Relaxed surfaces of RbHoCdSe3 (Cmcm)

Miller indices refer to the conventional cell with roughly a = 4.3 Å, b = 15.8 Å, c = 11.1 Å. A slab's termination, or an adsorbate's site, needn't be the most stable one. Unless it was free, the lattice is the bulk crystal's, which may come from another functional.

A (011) slab (6 Cd, 6 Ho, 6 Rb and 18 Se atoms), relaxed in r2SCAN+rVV10:
36
Lattice="4.2108 0 0 0 18.6799 0 0 0 29.9745" pbc="T T F"
Cd 0 0.672 8.095
Se 2.105 2 8.7
Se 0 16.995 9.067
Se 2.105 7.152 9.805
Rb 0 4.151 10.515
Ho 2.105 18.284 10.514
Ho 0 8.998 10.678
Se 2.105 10.791 10.845
Rb 0 13.476 10.792
Se 0 0.881 12.053
Se 2.105 15.863 12.181
Cd 2.105 6.832 12.352
Cd 0 17.2 13.096
Se 0 8.167 13.364
Se 2.105 4.504 13.47
Se 0 13.247 14.301
Rb 2.105 10.398 14.888
Ho 0 5.749 14.987
Ho 2.105 15.089 14.987
Rb 2.105 1.1 15.086
Se 0 16.931 15.674
Se 2.105 6.994 16.505
Se 0 3.331 16.611
Cd 0 12.978 16.878
Cd 2.105 4.666 17.623
Se 2.105 14.315 17.793
Se 0 10.617 17.922
Se 2.105 0.707 19.13
Rb 0 16.702 19.183
Ho 0 2.5 19.297
Rb 0 7.347 19.46
Ho 2.105 11.894 19.461
Se 2.105 4.346 20.169
Se 0 13.183 20.908
Se 2.105 9.498 21.275
Cd 0 10.826 21.88

A (130) slab (8 Cd, 8 Ho, 8 Rb and 24 Se atoms), relaxed in r2SCAN+rVV10 with the first 22 atoms held:
48
Lattice="9.8456 0 0 0 10.9897 0 0 0 28.0085" pbc="T T F"
Rb 7.397 2.747 11.629
Se 0.981 2.747 11.753
Se 4.552 0.497 11.995
Se 4.552 4.998 11.995
Ho 1.742 0 12.389
Ho 1.742 5.495 12.389
Se 8.776 5.992 12.783
Se 8.776 10.493 12.783
Se 2.502 8.242 13.025
Rb 5.932 8.242 13.149
Cd 9.751 8.242 13.598
Cd 0.876 2.747 14.41
Rb 4.695 2.747 14.86
Se 8.126 2.747 14.984
Se 1.851 0.497 15.225
Se 1.851 4.998 15.225
Ho 8.886 0 15.619
Ho 8.886 5.495 15.619
Se 6.075 5.992 16.013
Se 6.075 10.493 16.013
Se 9.646 8.242 16.255
Rb 3.23 8.242 16.379
Cd 6.301 2.747 8.139
Rb 0.205 2.747 8.41
Se 3.665 2.747 8.428
Se 7.143 0.443 8.603
Se 7.143 5.052 8.603
Ho 4.507 5.523 9.33
Ho 4.507 10.961 9.33
Se 5.106 8.242 9.471
Se 1.667 5.93 9.562
Rb 8.608 8.242 9.577
Se 1.667 10.555 9.562
Cd 2.588 8.242 10.287
Cd 3.545 2.747 11.079
Cd 7.083 8.242 16.929
Cd 8.04 2.747 17.721
Se 8.96 0.435 18.446
Rb 2.02 2.747 18.431
Se 8.96 5.06 18.446
Se 5.521 2.747 18.537
Ho 6.121 0.029 18.678
Ho 6.121 5.466 18.678
Se 3.485 5.938 19.405
Se 3.485 10.547 19.405
Rb 0.576 8.242 19.598
Se 6.962 8.242 19.58
Cd 4.326 8.242 19.869

A (010) slab (4 Cd, 4 Ho, 4 Rb and 12 Se atoms), relaxed in r2SCAN+rVV10:
24
Lattice="4.2108 0 0 0 10.9897 0 0 0 31.1541" pbc="T T F"
Rb 0 2.747 8.34
Se 2.105 0.552 9.9
Se 2.105 4.943 9.9
Se 0 8.242 10.744
Cd 2.105 2.747 11.304
Ho 0 5.547 11.804
Ho 0 10.938 11.804
Cd 2.105 8.242 12.335
Se 0 2.747 12.863
Se 2.105 6.003 13.677
Se 2.105 10.481 13.677
Rb 2.105 2.747 15.555
Rb 0 8.242 15.599
Se 0 0.508 17.477
Se 0 4.987 17.477
Se 2.105 8.242 18.291
Cd 0 2.747 18.819
Ho 2.105 0.052 19.35
Ho 2.105 5.443 19.35
Cd 0 8.242 19.851
Se 2.105 2.747 20.41
Se 0 6.047 21.255
Se 0 10.438 21.255
Rb 2.105 8.242 22.814

A (134) slab (10 Cd, 10 Ho, 10 Rb and 30 Se atoms), relaxed in r2SCAN+rVV10:
60
Lattice="9.8456 0 0 0.9598 16.962 0 0 0 27.6329" pbc="T T F"
Se 0.946 5.072 7.755
Se 4.084 0.708 8.152
Rb 4.268 5.149 8.187
Cd 8.527 4.25 8.439
Se 7.268 6.344 9.424
Ho 10.119 6.838 9.734
Se 2.901 7.783 9.763
Se 7.922 2.257 9.938
Ho 4.893 15.626 9.904
Cd 5.318 1.823 10.078
Rb 1.541 2.36 10.061
Se 5.045 13.003 10.592
Se 2.267 15.663 10.554
Rb 5.766 9.656 10.943
Cd 1.922 9.635 11.089
Se 9.177 9.376 11.201
Se 4.406 3.894 11.495
Ho 7.184 4.463 11.564
Se 10.032 5.174 11.926
Ho 2.748 13.244 12.036
Se 6.052 16.861 12.115
Se 9.765 13.161 12.409
Rb 9.506 16.918 12.351
Cd 3.463 16.487 12.715
Cd 9.033 7.36 12.925
Se 6.402 6.902 13.193
Se 2.83 10.683 13.23
Rb 3.031 7.067 13.451
Se 1.617 1.672 13.758
Ho 4.443 2.199 13.816
Ho 9.846 10.68 13.816
Se 7.269 2.726 13.875
Rb 6.815 14.293 14.182
Se 7.016 10.678 14.403
Se 3.444 14.458 14.439
Cd 0.813 14.001 14.708
Cd 6.383 4.873 14.917
Se 9.926 8.199 15.224
Rb 0.339 4.442 15.282
Se 3.794 4.5 15.518
Ho 7.097 8.117 15.597
Se 9.659 16.187 15.707
Se 4.479 0.504 16.138
Ho 2.662 16.897 16.068
Se 10.514 11.984 16.432
Cd 7.924 11.725 16.544
Rb 4.079 11.704 16.69
Se 4.8 8.357 17.041
Se 7.579 5.697 17.079
Rb 7.345 2.038 17.572
Cd 3.568 2.575 17.555
Se 0.963 2.141 17.695
Ho 4.953 5.735 17.729
Se 6.945 13.577 17.87
Ho 9.572 14.522 17.898
Se 2.578 15.017 18.209
Cd 0.359 0.149 19.194
Rb 5.577 16.212 19.446
Se 4.802 3.691 19.481
Se 8.899 16.288 19.878

A (132) slab (8 Cd, 8 Ho, 8 Rb and 24 Se atoms), relaxed in r2SCAN+rVV10:
48
Lattice="9.8456 0 0 -4.4429 12.7478 0 0 0 28.6402" pbc="T T F"
Se 4.156 2.975 7.969
Rb 1.593 5.299 9.144
Se 8.046 5.157 9.207
Cd 5.531 4.689 9.273
Se 0.103 8.377 10.021
Se 4.518 7.061 10.163
Ho 4.01 1.765 10.302
Ho -2.521 7.449 10.351
Rb 3.009 10.2 10.591
Cd -0.895 10.556 10.616
Se 1.374 1.808 10.875
Se -3.47 10.521 10.918
Se 5.105 3.547 12.009
Se 0.102 12.392 12.065
Rb -1.269 3.645 12.177
Cd 2.511 3.291 12.71
Ho 4.4 6.199 12.843
Ho -2.778 12.544 12.898
Se 7.246 6.786 13.019
Se 1.608 5.653 13.082
Cd 6.287 9.194 13.217
Se 8.741 0.045 13.56
Rb 0.291 8.912 13.744
Se 3.694 8.938 13.73
Se 2.49 1.825 14.91
Rb 5.893 1.851 14.896
Se -2.556 10.719 15.08
Cd -0.103 1.569 15.423
Se -1.062 3.977 15.622
Se 4.576 5.11 15.558
Ho 4.519 10.967 15.742
Ho 1.784 4.564 15.798
Cd 3.673 7.472 15.931
Rb -2.392 7.119 16.463
Se 1.08 7.217 16.631
Se 1.639 11.119 16.576
Se 9.655 0.242 17.722
Se 4.81 8.955 17.766
Cd 7.079 0.207 18.024
Rb 3.176 0.563 18.05
Ho -1.14 3.315 18.289
Ho 2.175 8.998 18.338
Se 1.667 3.703 18.477
Se 6.082 2.387 18.62
Se -1.862 5.606 19.433
Cd 0.653 6.074 19.367
Rb 4.591 5.464 19.496
Se 2.029 7.788 20.671

A (150) slab (10 Cd, 10 Ho, 10 Rb and 30 Se atoms), relaxed in r2SCAN+rVV10:
60
Lattice="10.9897 0 0 0 12.9561 0 0 0 27.329" pbc="T T F"
Se 2.747 4.682 7.974
Rb 8.242 9.473 8.144
Cd 2.747 2.084 8.349
Se 5.932 6.873 8.51
Se 10.553 6.873 8.51
Se 0.445 1.339 9.016
Se 5.05 1.339 9.016
Ho 0.013 4.088 9.077
Ho 5.482 4.088 9.077
Se 8.242 3.507 9.263
Cd 8.242 6.119 9.392
Rb 2.747 11.462 9.452
Rb 8.242 0.329 10.444
Se 2.747 8.153 10.412
Cd 2.747 5.518 10.471
Se 6.004 10.389 10.872
Se 10.48 10.389 10.872
Ho 0.002 7.575 11.227
Ho 5.492 7.575 11.227
Se 0.548 4.756 11.684
Se 4.946 4.756 11.684
Cd 8.242 9.633 11.939
Rb 2.747 1.887 11.97
Se 8.242 6.985 11.981
Rb 8.242 3.673 12.835
Se 2.747 11.553 12.865
Cd 2.747 8.881 12.951
Se 5.986 0.842 13.32
Se 10.498 0.842 13.32
Ho 0 10.993 13.664
Ho 5.495 10.993 13.664
Se 0.491 8.189 14.009
Se 5.004 8.189 14.009
Cd 8.242 0.15 14.378
Rb 2.747 5.358 14.494
Se 8.242 10.434 14.464
Se 2.747 2.046 15.348
Rb 8.242 7.143 15.359
Cd 2.747 12.354 15.39
Se 6.043 4.275 15.645
Se 10.441 4.275 15.645
Ho 5.497 1.456 16.102
Ho 10.987 1.456 16.102
Se 0.509 11.598 16.457
Se 4.986 11.598 16.457
Se 8.242 0.878 16.917
Cd 8.242 3.513 16.858
Rb 2.747 8.702 16.885
Cd 2.747 2.912 17.937
Rb 8.242 10.525 17.877
Se 2.747 5.524 18.066
Ho 5.507 4.943 18.252
Ho 10.977 4.943 18.252
Se 5.94 7.692 18.313
Se 10.545 7.692 18.313
Se 0.437 2.158 18.819
Se 5.058 2.158 18.819
Cd 8.242 6.947 18.98
Rb 2.747 12.514 19.185
Se 8.242 4.349 19.355

A (110) slab (6 Cd, 6 Ho, 6 Rb and 18 Se atoms), relaxed in r2SCAN+rVV10:
36
Lattice="7.8405 0 0 0 10.9897 0 0 0 27.7286" pbc="T T F"
Cd 0.532 2.747 8.092
Se 1.208 0.355 8.276
Se 1.208 5.14 8.276
Rb 2.81 8.242 8.616
Se 5.979 2.747 9.498
Se 7.434 8.242 9.779
Ho 6.975 0.027 10.024
Ho 6.975 5.467 10.024
Rb 2.81 2.747 10.749
Se 4.391 5.947 11.282
Se 4.391 10.538 11.282
Cd 5.549 8.242 11.608
Cd 6.795 2.747 12.014
Se 0.232 0.522 12.497
Se 0.232 4.973 12.497
Rb 1.803 8.242 12.666
Se 4.666 2.747 13.612
Ho 5.579 0 13.864
Ho 5.579 5.495 13.864
Se 6.492 8.242 14.116
Rb 1.515 2.747 15.063
Se 3.085 6.017 15.231
Se 3.085 10.468 15.231
Cd 4.363 8.242 15.715
Cd 5.609 2.747 16.121
Se 6.768 0.452 16.447
Se 6.768 5.043 16.447
Rb 0.508 8.242 16.98
Ho 4.183 5.522 17.704
Ho 4.183 10.962 17.704
Se 3.724 2.747 17.95
Se 5.179 8.242 18.231
Rb 0.508 2.747 19.112
Se 2.11 5.849 19.453
Se 2.11 10.635 19.453
Cd 2.785 8.242 19.637

A (131) slab (8 Cd, 8 Ho, 8 Rb and 24 Se atoms), relaxed in r2SCAN+rVV10 with the first 17 atoms held:
48
Lattice="9.8456 0 0 2.7014 11.4545 0 0 0 27.6499" pbc="T T F"
Se 0.981 0.083 11.599
Se 11.478 8.134 11.672
Cd 2.607 5.745 11.82
Se 4.552 2.173 12.466
Ho 1.742 2.539 12.984
Se 8.776 2.905 13.502
Cd 3.578 10.788 14.148
Se 4.552 8.399 14.296
Se 2.502 4.996 14.369
Rb 5.932 4.961 14.487
Ho 11.587 7.811 14.533
Rb 7.397 10.661 14.579
Se 10.827 10.626 14.698
Se 8.776 7.223 14.771
Cd 9.751 4.834 14.919
Se 1.851 1.262 15.565
Ho 8.886 1.628 16.083
Se 8.243 7.181 7.874
Cd 6.26 1.376 7.999
Se 10.012 10.584 8.158
Rb 11.451 7.463 8.259
Rb 0.321 1.031 8.369
Se 3.667 1.008 8.469
Se 6.719 3.77 8.594
Se 4.615 8.878 8.584
Ho 7.403 9.611 8.637
Cd 5.93 6.537 8.697
Ho 4.371 3.388 10.055
Se 1.639 3.855 10.306
Cd 3.548 0.239 11.019
Se 5.189 5.887 11.212
Rb 8.665 5.891 11.257
Se 7.305 9.346 11.369
Ho 4.443 8.7 11.465
Rb 7.431 0.136 11.605
Se 6.11 2.03 16.352
Se 1.749 7.376 17.329
Cd 10.668 9.77 17.317
Ho 8.685 6.899 17.448
Se 9.482 4.108 17.503
Se 6.054 6.278 17.66
Rb 4.616 9.317 17.923
Rb 3.169 4.095 17.975
Se 8.106 9.606 18.08
Cd 6.822 3.921 18.346
Se 8.995 0.34 18.587
Ho 6.28 0.716 18.71
Se 5.596 2.712 20.282
